Relaxed structures: Fm-3m Al(111) on P63/mmc C(0001)

3 cells of Al(111) on 4 of C(0001), with [11-2] along [11-20]; the film is strained by +0.8% and +0.8% in the plane and −0.5% along its normal. The learned potential PET-MAD placed the film on the substrate, for up to three pairs of terminations. DFT then relaxed up to 6 Å on each side of the interface, with the rest of the substrate held and the rest of the film rigid, and the same atoms of each slab alone.

The interface (Al18C32), relaxed in r2SCAN+rVV10:
50
Lattice="4.912 0 0 -2.456 4.2539 0 0 0 38.4" pbc="T T F"
C -0.019 1.413 6.539
C 2.437 1.413 6.539
C 1.209 2.122 6.539
C 3.665 2.122 6.539
C -1.247 3.541 6.539
C 1.209 3.541 6.539
C -0.019 4.249 6.539
C 2.437 4.249 6.539
C 1.222 0.707 10.042
C 3.678 0.707 10.042
C 1.222 2.125 10.042
C 3.678 2.125 10.042
C -0.006 2.834 10.042
C 2.45 2.834 10.042
C -0.006 4.252 10.042
C 2.45 4.252 10.042
C 0.001 1.4 13.46
C 2.457 1.4 13.46
C 1.231 2.108 13.46
C 3.687 2.108 13.46
C -1.227 3.527 13.46
C 1.229 3.527 13.46
C 0.003 4.235 13.46
C 2.459 4.235 13.46
C 1.22 0.676 16.814
C 3.676 0.676 16.811
C 1.217 2.095 16.812
C 3.674 2.096 16.812
C -0.008 2.804 16.811
C 2.447 2.803 16.811
C -0.01 4.222 16.812
C 2.446 4.222 16.812
Al 1.379 0.754 20.5
Al -1.074 2.172 20.495
Al 1.381 3.59 20.5
Al 3.001 0.725 22.838
Al 0.545 2.143 22.837
Al -1.911 3.561 22.837
Al -0.274 0.725 25.177
Al 2.182 2.143 25.177
Al -0.274 3.561 25.177
Al 1.364 0.725 27.463
Al -1.092 2.143 27.463
Al 1.364 3.561 27.463
Al 3.006 0.721 29.745
Al 0.55 2.139 29.745
Al -1.906 3.557 29.745
Al -0.267 0.715 32.052
Al 2.189 2.133 32.052
Al -0.267 3.551 32.052

The strained slab of Fm-3m Al(111) alone (Al18), relaxed in r2SCAN+rVV10:
18
Lattice="4.912 0 0 -2.456 4.2539 0 0 0 25.6" pbc="T T F"
Al 1.382 0.757 6.981
Al -1.074 2.175 6.981
Al 1.382 3.593 6.981
Al 3.004 0.732 9.319
Al 0.548 2.15 9.319
Al -1.908 3.568 9.319
Al -0.269 0.735 11.657
Al 2.187 2.153 11.657
Al -0.269 3.571 11.657
Al 1.369 0.735 13.943
Al -1.088 2.153 13.943
Al 1.368 3.571 13.943
Al 3.011 0.73 16.225
Al 0.555 2.148 16.225
Al -1.901 3.566 16.225
Al -0.263 0.724 18.532
Al 2.193 2.142 18.532
Al -0.263 3.56 18.532
